Relaxed crystal structures

Bi8Te9 (R-3m), relaxed in r2SCAN+rVV10:
{"group": "R-3m", "cell": {"a": 4.415, "c": 105.606}, "sites": [["Bi", "6c", 0, 0, 0.1176], ["Bi", "6c", 0, 0, 0.1745], ["Bi", "6c", 0, 0, 0.3526], ["Bi", "6c", 0, 0, 0.4126], ["Te", "3a", 0, 0, 0], ["Te", "6c", 0, 0, 0.0632], ["Te", "6c", 0, 0, 0.2348], ["Te", "6c", 0, 0, 0.298], ["Te", "6c", 0, 0, 0.4672]]}

Bi4Ge3Te9 (R-3m), relaxed in r2SCAN+rVV10:
{"group": "R-3m", "cell": {"a": 4.316, "c": 93.951}, "sites": [["Ge", "3a", 0, 0, 0], ["Ge", "6c", 0, 0, 0.1845], ["Bi", "6c", 0, 0, 0.3733], ["Bi", "6c", 0, 0, 0.4422], ["Te", "6c", 0, 0, 0.3158], ["Te", "6c", 0, 0, 0.0586], ["Te", "6c", 0, 0, 0.2431], ["Te", "6c", 0, 0, 0.1313], ["Te", "3b", 0, 0, 0.5]]}

Bi4As2Te3 (P-3m1), relaxed in r2SCAN+rVV10:
{"group": "P-3m1", "cell": {"a": 4.3, "c": 17.514}, "sites": [["Te", "1a", 0, 0, 0], ["Bi", "2d", "1/3", "2/3", 0.1196], ["As", "2d", "2/3", "1/3", 0.2067], ["Bi", "2c", 0, 0, 0.3141], ["Te", "2d", "1/3", "2/3", 0.4145]]}

Bi5As3Te3 (R3m), relaxed in r2SCAN+rVV10:
{"group": "R3m", "cell": {"a": 4.282, "c": 63.054}, "sites": [["Te", "3a", 0, 0, 0], ["Bi", "3a", 0, 0, 0.3615], ["As", "3a", 0, 0, 0.7244], ["Bi", "3a", 0, 0, 0.0823], ["Te", "3a", 0, 0, 0.4487], ["Bi", "3a", 0, 0, 0.8158], ["As", "3a", 0, 0, 0.1732], ["Bi", "3a", 0, 0, 0.5371], ["As", "3a", 0, 0, 0.8945], ["Bi", "3a", 0, 0, 0.2578], ["Te", "3a", 0, 0, 0.6191]]}

Bi4As4Te3 (R-3m), relaxed in r2SCAN+rVV10:
{"group": "R-3m", "cell": {"a": 4.154, "c": 65.07}, "sites": [["Te", "3a", 0, 0, 0], ["Bi", "6c", 0, 0, 0.3664], ["Te", "6c", 0, 0, 0.7281], ["Bi", "6c", 0, 0, 0.1049], ["As", "6c", 0, 0, 0.4607], ["As", "6c", 0, 0, 0.8245]]}

BiAsTe (P21/m), relaxed in PBE:
{"group": "P2_1/m", "cell": {"a": 4.472, "b": 4.066, "c": 10.452, "beta": 86.9}, "sites": [["As", "2e", 0.8263, 0.25, -0.0088], ["Bi", "2e", 0.5051, 0.25, 0.2382], ["Te", "2e", 0.1402, 0.25, 0.6356]]}
